Relaxed structures from a DFT study of Be on Ga's site at the prismatic stacking fault on (11-20) in GaN (P63mc)

They can include metastable forms and reference structures, such as a clean host or a free molecule. Learned potentials proposed many of the starting structures, and made any amorphous part.

A guest at one site (BeGa119N120, charge -1), relaxed in r2SCAN:
240
Lattice="10.3685 0 0 0 11.0286 0 -2.5921 0 24.0629" pbc="T T T"
Ga -0.007 0.92 0.733
N 3.223 0.922 0.734
Ga 5.177 0.92 0.732
N 8.407 0.921 0.732
N 0.631 4.595 0.73
Ga 2.585 4.596 0.732
N 5.815 4.595 0.729
Ga 7.769 4.595 0.731
Ga -0.007 6.434 0.733
N 3.223 6.435 0.733
Ga 5.177 6.434 0.732
N 8.407 6.435 0.732
N 0.631 10.11 0.732
Ga 2.585 10.111 0.735
N 5.815 10.11 0.732
Ga 7.769 10.11 0.733
N 0.632 1.839 2.325
Ga 2.586 1.841 2.332
N 5.815 1.839 2.325
Ga 7.77 1.84 2.328
Ga -0.006 3.678 2.327
N 3.224 3.68 2.326
Ga 5.178 3.678 2.327
N 8.408 3.679 2.324
N 0.632 7.354 2.324
Ga 2.586 7.356 2.329
N 5.816 7.354 2.324
Ga 7.77 7.355 2.327
Ga -0.006 9.194 2.328
N 3.223 9.196 2.329
Ga 5.178 9.194 2.329
N 8.408 9.194 2.326
Ga -0.004 0.922 3.926
N 3.224 0.928 3.925
Ga 5.178 0.923 3.926
N 8.409 0.925 3.919
N 0.633 4.597 3.916
Ga 2.587 4.601 3.923
N 5.817 4.597 3.916
Ga 7.771 4.599 3.921
Ga -0.005 6.436 3.922
N 3.224 6.441 3.92
Ga 5.178 6.437 3.922
N 8.409 6.439 3.917
N 0.633 10.112 3.917
Ga 2.587 10.116 3.929
N 5.816 10.112 3.918
Ga 7.771 10.115 3.923
N 0.634 1.839 5.515
Ga 2.589 1.846 5.532
N 5.818 1.84 5.516
Ga 7.773 1.845 5.521
Ga -0.002 3.677 5.516
N 3.226 3.688 5.513
Ga 5.18 3.679 5.516
N 8.411 3.684 5.51
N 0.634 7.355 5.51
Ga 2.588 7.364 5.52
N 5.818 7.355 5.511
Ga 7.772 7.361 5.516
Ga -0.003 9.195 5.519
N 3.225 9.203 5.52
Ga 5.179 9.196 5.521
N 8.41 9.199 5.512
Ga -0.002 0.914 7.117
N 3.229 0.939 7.119
Ga 5.179 0.915 7.117
N 8.413 0.933 7.107
N 0.636 4.594 7.1
Ga 2.588 4.616 7.109
N 5.821 4.596 7.1
Ga 7.772 4.612 7.103
Ga -0.004 6.428 7.104
Ga 5.176 6.432 7.106
N 8.412 6.448 7.103
N 3.226 6.456 7.11
N 0.637 10.107 7.101
Ga 2.59 10.133 7.125
N 5.819 10.108 7.106
Ga 7.77 10.128 7.108
N 0.655 1.839 8.689
N 5.833 1.836 8.699
Ga 7.78 1.855 8.721
Ga 0.005 3.655 8.702
N 3.244 3.689 8.681
Ga 5.186 3.659 8.702
N 8.427 3.685 8.681
N 0.648 7.355 8.682
Ga 2.593 7.403 8.718
N 5.83 7.36 8.685
Ga 7.774 7.383 8.705
Ga 0.004 9.184 8.711
N 3.234 9.228 8.717
Ga 5.176 9.19 8.721
N 8.424 9.204 8.686
Ga 2.605 1.852 8.758
N 0.66 4.547 10.245
N 5.846 4.548 10.246
Ga 7.786 4.585 10.245
Ga 0.011 6.453 10.248
Ga 5.19 6.455 10.25
N 8.436 6.493 10.249
N 0.66 10.053 10.248
Ga 0.061 0.952 10.292
N 3.218 1.031 10.349
Ga 5.142 0.958 10.279
N 8.468 0.986 10.259
Ga 2.606 4.579 10.251
N 3.25 6.495 10.251
N 5.845 10.068 10.259
Ga 7.789 10.111 10.258
Ga 2.599 10.179 10.307
N 0.789 0.944 12.099
Be 2.595 0.869 12.113
Ga 7.797 0.936 12.099
N 5.872 0.983 12.092
N 8.435 4.539 12.092
Ga 0.012 4.576 12.096
N 3.254 4.551 12.091
Ga 5.193 4.578 12.096
Ga 2.602 6.449 12.102
Ga 7.786 6.447 12.099
N 0.658 6.486 12.095
N 5.845 6.489 12.095
Ga 0.048 10.124 12.11
N 3.235 10.142 12.131
Ga 5.159 10.125 12.107
N 8.458 10.057 12.097
N 3.198 1.752 13.541
Ga 0.054 1.824 13.6
Ga 5.126 1.836 13.607
Ga 2.6 3.58 13.592
Ga 7.778 3.637 13.636
N 0.653 3.671 13.649
Ga 0.003 7.372 13.643
Ga 5.183 7.379 13.639
Ga 2.599 9.199 13.629
Ga 7.78 9.177 13.634
N 8.459 1.829 13.655
N 5.83 3.662 13.651
N 8.426 7.347 13.661
N 3.241 7.357 13.658
N 0.652 9.185 13.671
N 5.837 9.199 13.655
N 0.642 0.918 15.24
Ga 2.598 0.904 15.172
N 5.82 0.927 15.225
Ga 7.774 0.908 15.225
Ga 0.001 4.591 15.228
N 3.225 4.562 15.211
Ga 5.174 4.594 15.227
N 8.414 4.58 15.234
N 0.637 6.429 15.239
Ga 2.59 6.403 15.225
N 5.819 6.433 15.236
Ga 7.771 6.414 15.238
Ga 0 10.119 15.242
Ga 5.181 10.121 15.239
N 8.414 10.099 15.242
N 3.235 10.093 15.251
Ga 0.001 1.832 16.814
N 3.226 1.823 16.805
Ga 5.179 1.834 16.811
N 8.412 1.83 16.827
N 0.636 3.672 16.827
Ga 2.592 3.661 16.806
N 5.82 3.675 16.826
Ga 7.774 3.667 16.821
Ga -0.001 7.346 16.823
N 3.226 7.336 16.825
Ga 5.179 7.348 16.822
N 8.412 7.343 16.83
N 0.635 9.184 16.835
Ga 2.59 9.18 16.821
N 5.821 9.186 16.832
Ga 7.774 9.183 16.824
N 0.634 0.916 18.421
Ga 2.589 0.913 18.398
N 5.817 0.917 18.418
Ga 7.772 0.914 18.413
N -1.958 4.589 18.422
Ga -0.003 4.589 18.414
N 3.225 4.584 18.414
Ga 5.179 4.589 18.413
N 0.634 6.428 18.425
Ga 2.588 6.424 18.414
N 5.818 6.429 18.423
Ga 7.772 6.427 18.418
N -1.958 10.104 18.425
Ga -0.003 10.106 18.419
N 3.226 10.1 18.424
Ga 5.179 10.106 18.416
N -1.96 1.833 20.014
Ga -0.004 1.833 20.008
N 3.224 1.831 20.006
Ga 5.178 1.834 20.006
N 0.632 3.673 20.015
Ga 2.587 3.67 20.005
N 5.816 3.673 20.014
Ga 7.771 3.672 20.01
N -1.96 7.348 20.016
Ga -0.005 7.348 20.011
N 3.224 7.346 20.013
Ga 5.178 7.348 20.01
N 0.632 9.187 20.019
Ga 2.587 9.187 20.011
N 5.817 9.188 20.017
Ga 7.771 9.187 20.012
N 0.631 0.918 21.609
Ga 2.586 0.917 21.6
N 5.815 0.918 21.607
Ga 7.77 0.917 21.605
N -1.961 4.592 21.607
Ga -0.006 4.592 21.604
N 3.223 4.59 21.604
Ga 5.177 4.592 21.603
N 0.631 6.431 21.61
Ga 2.586 6.43 21.604
N 5.816 6.431 21.609
Ga 7.77 6.431 21.606
N -1.961 10.107 21.609
Ga -0.006 10.107 21.607
N 3.224 10.106 21.609
Ga 5.178 10.107 21.605
N -1.961 1.836 23.201
Ga -0.007 1.837 23.201
N 3.223 1.836 23.199
Ga 5.177 1.837 23.199
N 0.631 3.676 23.202
Ga 2.585 3.675 23.198
N 5.815 3.676 23.201
Ga 7.769 3.676 23.2
N -1.961 7.351 23.201
Ga -0.007 7.351 23.201
N 3.223 7.35 23.2
Ga 5.177 7.351 23.2
N 0.631 9.191 23.204
Ga 2.585 9.19 23.201
N 5.815 9.191 23.202
Ga 7.769 9.19 23.201

A guest at one site (BeGa119N120, charge -1), relaxed in r2SCAN:
240
Lattice="10.3685 0 0 0 11.0286 0 -2.5921 0 24.0629" pbc="T T T"
Ga -0.006 0.919 0.729
N 3.224 0.92 0.731
Ga 5.178 0.919 0.728
N 8.408 0.92 0.729
N 0.632 4.594 0.73
Ga 2.586 4.594 0.73
N 5.816 4.593 0.728
Ga 7.77 4.595 0.728
Ga -0.006 6.433 0.73
N 3.224 6.434 0.732
Ga 5.178 6.433 0.729
N 8.408 6.434 0.73
N 0.632 10.108 0.731
Ga 2.586 10.109 0.731
N 5.816 10.108 0.73
Ga 7.77 10.109 0.729
N 0.632 1.836 2.323
Ga 2.586 1.837 2.325
N 5.816 1.836 2.323
Ga 7.77 1.837 2.323
Ga -0.006 3.676 2.324
N 3.224 3.677 2.326
Ga 5.178 3.676 2.323
N 8.408 3.677 2.323
N 0.632 7.35 2.325
N 5.816 7.35 2.325
Ga 2.586 7.351 2.327
Ga 7.77 7.351 2.325
Ga -0.006 9.189 2.325
N 3.224 9.191 2.326
Ga 5.178 9.189 2.325
N 8.408 9.191 2.324
Ga -0.006 0.917 3.919
N 3.224 0.92 3.917
Ga 5.178 0.917 3.919
N 8.408 0.92 3.915
N 0.632 4.591 3.917
Ga 2.586 4.594 3.924
N 5.816 4.591 3.917
Ga 7.77 4.595 3.92
Ga -0.006 6.431 3.921
N 3.224 6.434 3.921
Ga 5.178 6.431 3.921
N 8.408 6.434 3.917
N 0.632 10.106 3.918
Ga 2.586 10.109 3.923
N 5.816 10.106 3.918
Ga 7.77 10.109 3.92
N 0.633 1.832 5.51
Ga 2.588 1.839 5.516
N 5.817 1.832 5.511
Ga 7.771 1.839 5.513
Ga -0.004 3.673 5.516
N 3.224 3.679 5.517
Ga 5.179 3.673 5.517
N 8.409 3.679 5.512
N 0.633 7.346 5.513
N 5.817 7.346 5.513
Ga 2.587 7.352 5.522
Ga 7.771 7.353 5.516
Ga -0.005 9.185 5.516
N 3.225 9.192 5.515
Ga 5.179 9.185 5.517
N 8.409 9.192 5.511
Ga -0.006 0.904 7.103
N 3.226 0.921 7.101
Ga 5.177 0.904 7.104
N 8.411 0.924 7.1
N 0.634 4.586 7.103
Ga 2.586 4.607 7.118
N 5.819 4.586 7.105
Ga 7.77 4.606 7.107
Ga -0.005 6.421 7.11
N 3.226 6.443 7.112
Ga 5.176 6.421 7.11
N 8.411 6.442 7.104
N 0.634 10.096 7.105
Ga 2.586 10.113 7.114
N 5.817 10.096 7.106
Ga 7.769 10.117 7.106
N 0.647 1.832 8.679
N 5.832 1.832 8.681
Ga 2.593 1.858 8.702
Ga 7.776 1.857 8.702
Ga 0.002 3.659 8.711
N 3.239 3.68 8.695
Ga 5.182 3.658 8.712
N 8.424 3.681 8.686
N 0.647 7.341 8.694
N 5.829 7.342 8.694
Ga 2.594 7.357 8.735
Ga 7.774 7.367 8.713
Ga 0.002 9.166 8.712
N 3.235 9.192 8.703
Ga 5.18 9.168 8.716
N 8.423 9.194 8.689
Ga 0.008 0.939 10.253
Ga 5.192 0.943 10.256
N 3.25 0.989 10.252
N 8.433 0.978 10.25
N 0.663 4.531 10.256
Ga 2.611 4.538 10.31
N 5.839 4.523 10.269
Ga 7.785 4.568 10.269
Ga 0.01 6.43 10.264
Ga 5.19 6.431 10.266
N 3.253 6.461 10.274
N 8.433 6.481 10.254
N 0.657 10.059 10.252
Ga 2.599 10.115 10.272
N 5.841 10.06 10.256
Ga 7.783 10.1 10.256
Ga 7.786 0.947 12.11
N 0.659 0.981 12.09
Ga 2.606 1.009 12.12
N 5.841 0.991 12.101
N 8.467 4.535 12.099
Ga 0.061 4.559 12.133
Ga 5.13 4.563 12.126
Ga 2.603 6.384 12.144
Ga 7.787 6.43 12.11
N 0.662 6.489 12.098
N 5.844 6.476 12.103
Ga 0.012 10.112 12.108
N 3.25 10.093 12.109
Ga 5.188 10.114 12.111
N 8.436 10.062 12.098
N 3.198 4.477 12.181
Ga 0.05 1.905 13.644
Ga 5.134 1.895 13.641
Be 2.597 3.66 13.626
Ga 7.787 3.66 13.643
Ga 0.006 7.371 13.645
Ga 5.186 7.372 13.645
Ga 2.596 9.179 13.643
Ga 7.779 9.172 13.645
N 8.454 1.843 13.66
N 3.203 1.962 13.656
N 0.776 3.683 13.659
N 5.858 3.685 13.659
N 3.245 7.359 13.661
N 8.427 7.35 13.662
N 0.65 9.199 13.661
N 5.836 9.199 13.661
N 3.2 4.542 15.143
N 0.643 0.932 15.24
N 5.821 0.939 15.228
Ga 7.775 0.919 15.231
Ga 2.598 0.962 15.202
Ga 0.048 4.589 15.204
Ga 5.134 4.597 15.215
N 8.444 4.587 15.234
N 0.644 6.445 15.239
Ga 2.599 6.376 15.219
N 5.824 6.433 15.239
Ga 7.777 6.409 15.242
Ga 0.002 10.134 15.241
N 3.228 10.128 15.233
Ga 5.177 10.136 15.239
N 8.416 10.108 15.24
Ga 0.005 1.847 16.82
N 3.235 1.839 16.828
Ga 5.185 1.848 16.819
N 8.415 1.838 16.829
N 0.644 3.68 16.829
Ga 2.601 3.682 16.761
N 5.824 3.686 16.818
Ga 7.78 3.68 16.812
N 3.228 7.347 16.815
Ga 0.004 7.353 16.818
Ga 5.181 7.353 16.817
N 8.415 7.351 16.829
N 0.638 9.195 16.829
Ga 2.594 9.192 16.81
N 5.821 9.196 16.827
Ga 7.775 9.189 16.823
N 0.636 0.922 18.423
Ga 2.591 0.923 18.404
N 5.822 0.922 18.42
Ga 7.775 0.921 18.413
N -1.954 4.596 18.42
Ga 0.003 4.596 18.406
N 3.228 4.593 18.4
Ga 5.18 4.597 18.404
N 0.638 6.437 18.422
Ga 2.593 6.432 18.404
N 5.821 6.437 18.421
Ga 7.775 6.433 18.415
N -1.955 10.109 18.423
Ga 0 10.112 18.415
N 3.228 10.108 18.419
Ga 5.181 10.113 18.414
N -1.957 1.839 20.015
Ga -0.002 1.841 20.007
N 3.227 1.838 20.011
Ga 5.18 1.84 20.005
N 0.635 3.679 20.012
Ga 2.59 3.679 19.99
N 5.819 3.679 20.009
Ga 7.773 3.678 20.004
N -1.957 7.353 20.016
Ga -0.002 7.352 20.007
N 3.226 7.351 20.011
Ga 5.18 7.353 20.006
N 0.635 9.192 20.015
Ga 2.589 9.191 20.004
N 5.819 9.192 20.014
Ga 7.773 9.191 20.009
N 0.633 0.921 21.607
Ga 2.588 0.921 21.598
N 5.818 0.921 21.606
Ga 7.772 0.921 21.601
N -1.959 4.595 21.606
Ga -0.004 4.595 21.6
N 3.225 4.593 21.6
Ga 5.179 4.595 21.598
N 0.633 6.435 21.608
Ga 2.588 6.433 21.598
N 5.818 6.435 21.607
Ga 7.772 6.434 21.602
N -1.959 10.11 21.608
Ga -0.004 10.11 21.603
N 3.225 10.109 21.606
Ga 5.179 10.11 21.602
N -1.96 1.838 23.2
Ga -0.005 1.838 23.197
N 3.224 1.837 23.199
Ga 5.178 1.838 23.196
N 0.632 3.678 23.2
Ga 2.587 3.677 23.192
N 5.816 3.678 23.198
Ga 7.771 3.677 23.196
N -1.96 7.352 23.201
Ga -0.005 7.352 23.198
N 3.224 7.351 23.199
Ga 5.178 7.352 23.196
N 0.632 9.191 23.201
Ga 2.587 9.191 23.196
N 5.816 9.191 23.2
Ga 7.771 9.191 23.198

A guest at one site (BeGa119N120, charge -1), relaxed in r2SCAN:
240
Lattice="10.3685 0 0 0 11.0286 0 -2.5921 0 24.0629" pbc="T T T"
Ga -0.007 0.92 0.725
N 3.224 0.92 0.729
Ga 5.178 0.919 0.721
N 8.408 0.92 0.727
N 0.632 4.594 0.729
Ga 2.586 4.595 0.726
N 5.815 4.593 0.727
Ga 7.77 4.594 0.725
Ga -0.006 6.433 0.726
N 3.224 6.434 0.73
Ga 5.178 6.433 0.725
N 8.408 6.434 0.729
N 0.632 10.109 0.729
Ga 2.586 10.11 0.726
N 5.816 10.108 0.728
Ga 7.77 10.109 0.725
N 0.631 1.837 2.322
Ga 2.586 1.838 2.321
N 5.815 1.836 2.32
Ga 7.769 1.838 2.319
Ga -0.007 3.676 2.321
N 3.223 3.678 2.323
Ga 5.177 3.676 2.319
N 8.407 3.677 2.322
N 0.631 7.351 2.323
Ga 2.585 7.353 2.322
N 5.815 7.351 2.322
Ga 7.769 7.353 2.32
Ga -0.007 9.191 2.321
N 3.223 9.192 2.323
Ga 5.177 9.191 2.32
N 8.407 9.192 2.322
Ga -0.007 0.919 3.916
N 3.223 0.922 3.917
Ga 5.177 0.919 3.915
N 8.407 0.922 3.914
N 0.631 4.593 3.915
Ga 2.585 4.596 3.917
N 5.815 4.593 3.914
Ga 7.769 4.596 3.915
Ga -0.007 6.433 3.916
N 3.223 6.436 3.917
Ga 5.177 6.433 3.916
N 8.407 6.436 3.915
N 0.631 10.108 3.915
Ga 2.585 10.111 3.917
N 5.815 10.108 3.915
Ga 7.769 10.111 3.916
N 0.631 1.835 5.51
Ga 2.586 1.841 5.515
N 5.815 1.835 5.51
Ga 7.77 1.841 5.511
Ga -0.006 3.674 5.511
N 3.223 3.681 5.511
Ga 5.178 3.674 5.511
N 8.408 3.681 5.509
N 0.631 7.349 5.51
N 5.815 7.349 5.51
Ga 2.586 7.356 5.514
Ga 7.77 7.356 5.511
Ga -0.006 9.189 5.511
N 3.223 9.195 5.511
Ga 5.178 9.189 5.512
N 8.408 9.195 5.509
Ga -0.007 0.908 7.103
N 3.224 0.929 7.106
Ga 5.176 0.909 7.104
N 8.409 0.929 7.101
N 0.632 4.588 7.101
Ga 2.584 4.607 7.105
N 5.816 4.588 7.101
Ga 7.768 4.608 7.101
Ga -0.008 6.423 7.103
N 3.224 6.444 7.105
Ga 5.175 6.424 7.103
N 8.408 6.443 7.102
N 0.633 10.101 7.101
Ga 2.584 10.121 7.106
N 5.816 10.101 7.101
Ga 7.768 10.122 7.102
N 0.645 1.833 8.685
N 5.828 1.833 8.687
Ga 2.591 1.856 8.717
Ga 7.773 1.857 8.707
Ga -0.002 3.658 8.705
N 3.236 3.683 8.688
Ga 5.181 3.658 8.705
N 8.421 3.683 8.684
N 0.644 7.347 8.686
N 5.827 7.348 8.687
Ga 2.59 7.373 8.712
Ga 7.773 7.373 8.706
Ga -0.002 9.174 8.706
N 3.235 9.2 8.691
Ga 5.18 9.176 8.709
N 8.421 9.198 8.685
Ga 0.011 0.939 10.263
Ga 5.185 0.94 10.265
N 3.245 0.985 10.273
N 8.434 0.98 10.255
N 0.655 4.538 10.253
N 5.839 4.539 10.254
Ga 2.599 4.576 10.266
Ga 7.782 4.58 10.255
Ga 0.007 6.446 10.257
Ga 5.188 6.446 10.258
N 3.246 6.486 10.26
N 8.432 6.49 10.253
N 0.655 10.056 10.251
Ga 2.598 10.108 10.265
N 5.842 10.059 10.252
Ga 7.783 10.101 10.256
Ga 7.785 0.938 12.117
N 0.662 0.973 12.098
N 5.84 0.982 12.107
N 3.245 4.529 12.111
N 8.432 4.538 12.098
Ga 0.01 4.574 12.112
Ga 5.187 4.573 12.113
Ga 2.599 6.447 12.122
Ga 7.782 6.446 12.11
N 0.656 6.486 12.099
N 5.839 6.488 12.101
N 3.256 10.045 12.096
Ga 0.01 10.1 12.111
Ga 5.193 10.099 12.111
N 8.433 10.054 12.097
Ga 2.608 0.925 12.167
Ga 0.05 1.835 13.689
Ga 5.138 1.841 13.675
N 8.454 1.831 13.667
Ga 2.603 3.604 13.673
Ga 7.78 3.642 13.651
N 0.654 3.679 13.664
N 5.833 3.667 13.664
Ga 0.005 7.38 13.652
N 3.239 7.368 13.67
Ga 5.182 7.382 13.654
N 8.426 7.352 13.663
N 0.653 9.195 13.661
Ga 2.601 9.219 13.688
N 5.833 9.203 13.673
Ga 7.78 9.181 13.662
N 3.208 1.778 13.76
N 0.76 0.926 15.243
Be 2.589 0.909 15.248
N 5.85 0.927 15.242
Ga 7.784 0.907 15.248
Ga 0.003 4.604 15.247
N 3.235 4.594 15.24
Ga 5.182 4.604 15.246
N 8.416 4.587 15.241
N 0.639 6.442 15.243
Ga 2.592 6.423 15.248
N 5.825 6.441 15.242
Ga 7.775 6.42 15.248
N 8.444 10.108 15.243
Ga 0.048 10.164 15.248
N 3.193 10.217 15.243
Ga 5.129 10.155 15.248
N 3.196 1.781 16.734
Ga 0.049 1.82 16.794
Ga 5.134 1.826 16.801
N 8.443 1.833 16.827
Ga 2.601 3.62 16.801
N 0.643 3.679 16.83
N 5.822 3.666 16.828
Ga 7.779 3.658 16.827
Ga 0.004 7.365 16.827
N 3.229 7.371 16.825
Ga 5.181 7.367 16.825
N 8.416 7.353 16.831
N 0.643 9.194 16.834
Ga 2.6 9.237 16.796
N 5.822 9.202 16.822
Ga 7.778 9.197 16.819
N 0.642 0.918 18.424
Ga 2.599 0.922 18.357
N 5.822 0.924 18.411
Ga 7.777 0.923 18.405
N -1.954 4.593 18.421
Ga 0.003 4.591 18.41
N 3.227 4.586 18.405
Ga 5.179 4.591 18.408
N 0.637 6.433 18.422
Ga 2.593 6.431 18.403
N 5.82 6.434 18.42
Ga 7.774 6.431 18.415
N -1.954 10.109 18.423
Ga 0.003 10.114 18.415
N 3.235 10.108 18.425
Ga 5.184 10.115 18.414
N -1.956 1.837 20.012
Ga 0.001 1.836 19.999
N 3.227 1.834 19.993
Ga 5.179 1.837 19.996
N 0.636 3.677 20.014
Ga 2.592 3.672 19.995
N 5.82 3.677 20.012
Ga 7.774 3.675 20.006
N 3.227 7.348 20.01
N -1.956 7.351 20.014
Ga -0.001 7.352 20.007
Ga 5.18 7.352 20.005
N 0.636 9.189 20.016
Ga 2.59 9.191 19.998
N 5.821 9.189 20.014
Ga 7.774 9.191 20.006
N 0.634 0.92 21.605
Ga 2.589 0.92 21.582
N 5.818 0.92 21.602
Ga 7.772 0.92 21.596
N -1.958 4.594 21.607
Ga -0.003 4.593 21.598
N 3.226 4.592 21.601
Ga 5.179 4.593 21.597
N 0.634 6.433 21.608
Ga 2.588 6.432 21.596
N 5.818 6.433 21.606
Ga 7.772 6.433 21.6
N -1.958 10.109 21.607
Ga -0.003 10.11 21.6
N 3.226 10.107 21.604
Ga 5.179 10.109 21.598
N -1.959 1.837 23.198
Ga -0.004 1.837 23.192
N 3.224 1.835 23.191
Ga 5.178 1.837 23.19
N 0.633 3.676 23.2
Ga 2.587 3.675 23.19
N 5.817 3.676 23.198
Ga 7.771 3.676 23.194
N -1.96 7.352 23.2
Ga -0.005 7.352 23.194
N 3.224 7.351 23.197
Ga 5.178 7.352 23.193
N 0.633 9.191 23.2
Ga 2.587 9.191 23.191
N 5.817 9.191 23.199
Ga 7.771 9.191 23.194

A guest at one site (BeGa119N120, charge -1), relaxed in r2SCAN:
240
Lattice="10.3685 0 0 0 11.0286 0 -2.5921 0 24.0629" pbc="T T T"
Ga -0.005 0.92 0.723
N 3.225 0.92 0.729
Ga 5.179 0.92 0.72
N 8.409 0.92 0.728
N 0.633 4.594 0.727
Ga 2.588 4.594 0.721
N 5.816 4.592 0.721
Ga 7.77 4.594 0.719
Ga -0.005 6.433 0.723
N 3.225 6.434 0.729
Ga 5.179 6.432 0.719
N 8.409 6.433 0.727
N 0.633 10.109 0.729
Ga 2.587 10.109 0.724
N 5.817 10.108 0.727
Ga 7.771 10.109 0.723
N 0.632 1.837 2.322
Ga 2.586 1.838 2.318
N 5.816 1.836 2.32
Ga 7.77 1.838 2.317
Ga -0.006 3.676 2.317
N 3.224 3.677 2.322
Ga 5.178 3.676 2.313
N 8.408 3.677 2.32
N 5.816 7.35 2.32
N 0.632 7.351 2.322
Ga 2.586 7.351 2.318
Ga 7.77 7.351 2.317
Ga -0.006 9.19 2.318
N 3.224 9.191 2.322
Ga 5.178 9.189 2.316
N 8.408 9.191 2.321
Ga -0.007 0.918 3.913
N 3.223 0.92 3.915
Ga 5.178 0.918 3.912
N 8.407 0.92 3.914
N 0.631 4.592 3.914
Ga 2.586 4.595 3.914
N 5.815 4.592 3.912
Ga 7.769 4.595 3.912
Ga -0.007 6.432 3.913
N 3.223 6.435 3.915
Ga 5.178 6.431 3.912
N 8.407 6.435 3.914
N 0.631 10.107 3.914
Ga 2.586 10.109 3.914
N 5.815 10.106 3.913
Ga 7.77 10.11 3.912
N 0.631 1.833 5.509
Ga 2.586 1.84 5.509
N 5.815 1.833 5.508
Ga 7.77 1.84 5.508
Ga -0.006 3.673 5.509
N 3.223 3.679 5.511
Ga 5.178 3.673 5.508
N 8.407 3.679 5.508
N 0.631 7.347 5.509
N 5.815 7.347 5.508
Ga 2.586 7.353 5.51
Ga 7.77 7.354 5.508
Ga -0.006 9.187 5.508
N 3.223 9.193 5.51
Ga 5.178 9.187 5.508
N 8.407 9.193 5.508
Ga -0.009 0.907 7.099
N 3.224 0.927 7.101
Ga 5.175 0.907 7.099
N 8.408 0.927 7.1
N 0.631 4.585 7.101
Ga 2.583 4.605 7.104
N 5.815 4.585 7.101
Ga 7.767 4.605 7.1
Ga -0.009 6.421 7.1
N 3.224 6.441 7.102
Ga 5.175 6.421 7.099
N 8.408 6.441 7.1
N 0.631 10.1 7.1
Ga 2.583 10.119 7.101
N 5.816 10.099 7.1
Ga 7.767 10.12 7.099
N 0.643 1.832 8.684
N 5.827 1.832 8.684
Ga 2.589 1.855 8.705
Ga 7.773 1.856 8.703
Ga -0.003 3.658 8.706
N 3.234 3.682 8.691
Ga 5.18 3.658 8.706
N 8.42 3.682 8.686
N 0.643 7.344 8.685
N 5.827 7.345 8.685
Ga 2.589 7.366 8.708
Ga 7.772 7.369 8.703
Ga -0.004 9.17 8.703
N 3.235 9.194 8.686
Ga 5.18 9.17 8.703
N 8.419 9.195 8.684
Ga 0.005 0.932 10.254
Ga 5.188 0.933 10.255
N 3.245 0.973 10.254
N 8.43 0.974 10.251
N 0.654 4.537 10.256
N 5.836 4.537 10.258
Ga 2.597 4.576 10.271
Ga 7.78 4.579 10.258
Ga 0.005 6.445 10.257
Ga 5.187 6.446 10.258
N 3.245 6.486 10.259
N 8.43 6.489 10.252
N 0.653 10.051 10.252
Ga 2.596 10.094 10.258
N 5.838 10.052 10.252
Ga 7.78 10.095 10.254
Ga 2.598 0.936 12.116
Ga 7.783 0.935 12.109
N 0.654 0.974 12.096
N 5.84 0.975 12.098
N 3.244 4.54 12.121
N 8.432 4.54 12.1
Ga 0.009 4.581 12.118
Ga 5.186 4.583 12.12
Ga 2.599 6.446 12.122
Ga 7.782 6.448 12.11
N 0.655 6.492 12.098
N 5.84 6.494 12.099
N 3.246 10.049 12.101
Ga 0.007 10.095 12.11
Ga 5.188 10.095 12.11
N 8.432 10.052 12.097
N 3.245 1.837 13.661
N 8.426 1.836 13.663
Ga 0.005 1.862 13.657
Ga 5.186 1.862 13.657
N 0.654 3.68 13.664
Ga 2.603 3.667 13.716
N 5.832 3.687 13.676
Ga 7.779 3.664 13.667
N 3.238 7.342 13.683
N 8.425 7.349 13.667
Ga 0.005 7.367 13.663
Ga 5.181 7.367 13.664
N 0.648 9.195 13.667
Ga 2.595 9.173 13.67
N 5.831 9.196 13.668
Ga 7.776 9.172 13.658
N 0.643 0.93 15.242
N 8.443 4.587 15.249
N 0.643 6.443 15.247
N 5.822 6.43 15.247
N 8.416 10.108 15.245
N 5.822 0.937 15.253
Ga 7.776 0.918 15.263
Ga 2.598 0.959 15.286
N 3.195 4.535 15.344
Ga 0.046 4.588 15.289
Ga 5.131 4.593 15.281
Ga 2.598 6.371 15.281
Ga 7.776 6.408 15.255
Ga 0.002 10.133 15.255
N 3.229 10.126 15.251
Ga 5.178 10.135 15.257
N 8.444 1.843 16.834
Ga 0.05 1.886 16.834
Ga 5.134 1.876 16.834
N 3.195 1.952 16.833
N 0.76 3.681 16.834
Be 2.592 3.677 16.833
N 5.85 3.681 16.834
Ga 7.787 3.674 16.835
Ga 0.006 7.355 16.835
N 3.236 7.359 16.834
Ga 5.185 7.355 16.835
N 8.416 7.351 16.834
N 0.639 9.196 16.834
Ga 2.596 9.192 16.834
N 5.826 9.195 16.834
Ga 7.778 9.188 16.834
N 3.196 4.542 18.327
N 0.643 0.923 18.426
N 5.823 0.93 18.415
Ga 7.779 0.928 18.411
Ga 2.601 0.969 18.387
N -1.925 4.593 18.421
Ga 0.049 4.578 18.386
Ga 5.134 4.583 18.395
N 0.643 6.436 18.423
Ga 2.601 6.381 18.396
N 5.823 6.423 18.422
Ga 7.779 6.418 18.42
N -1.952 10.114 18.425
Ga 0.005 10.123 18.42
N 3.229 10.132 18.419
Ga 5.181 10.124 18.418
Ga 2.6 3.682 19.948
N -1.954 1.84 20.015
Ga 0.004 1.843 20.006
N 3.235 1.839 20.016
Ga 5.184 1.844 20.005
N 0.643 3.676 20.015
N 5.822 3.682 20.003
Ga 7.778 3.682 19.997
Ga 0.003 7.349 20.003
N 3.228 7.346 19.998
Ga 5.18 7.349 20.001
N -1.954 7.353 20.014
N 0.638 9.191 20.014
Ga 2.593 9.19 19.994
N 5.821 9.191 20.011
Ga 7.775 9.19 20.007
N 0.636 0.919 21.608
Ga 2.591 0.921 21.59
N 5.822 0.919 21.606
Ga 7.775 0.921 21.598
N -1.955 4.596 21.604
Ga 0.002 4.594 21.59
N 3.227 4.592 21.585
Ga 5.179 4.594 21.588
N 0.637 6.434 21.606
Ga 2.592 6.431 21.587
N 5.821 6.435 21.605
Ga 7.774 6.433 21.598
N -1.956 10.109 21.607
Ga 0 10.11 21.599
N 3.227 10.107 21.602
Ga 5.18 10.11 21.597
N -1.957 1.838 23.199
Ga -0.002 1.839 23.191
N 3.226 1.837 23.196
Ga 5.18 1.838 23.19
N 0.635 3.677 23.197
Ga 2.59 3.677 23.175
N 5.818 3.677 23.194
Ga 7.772 3.677 23.189
N 3.226 7.35 23.194
N -1.957 7.352 23.199
Ga -0.003 7.351 23.191
Ga 5.18 7.351 23.19
N 0.634 9.19 23.2
Ga 2.589 9.189 23.188
N 5.818 9.191 23.198
Ga 7.772 9.191 23.192
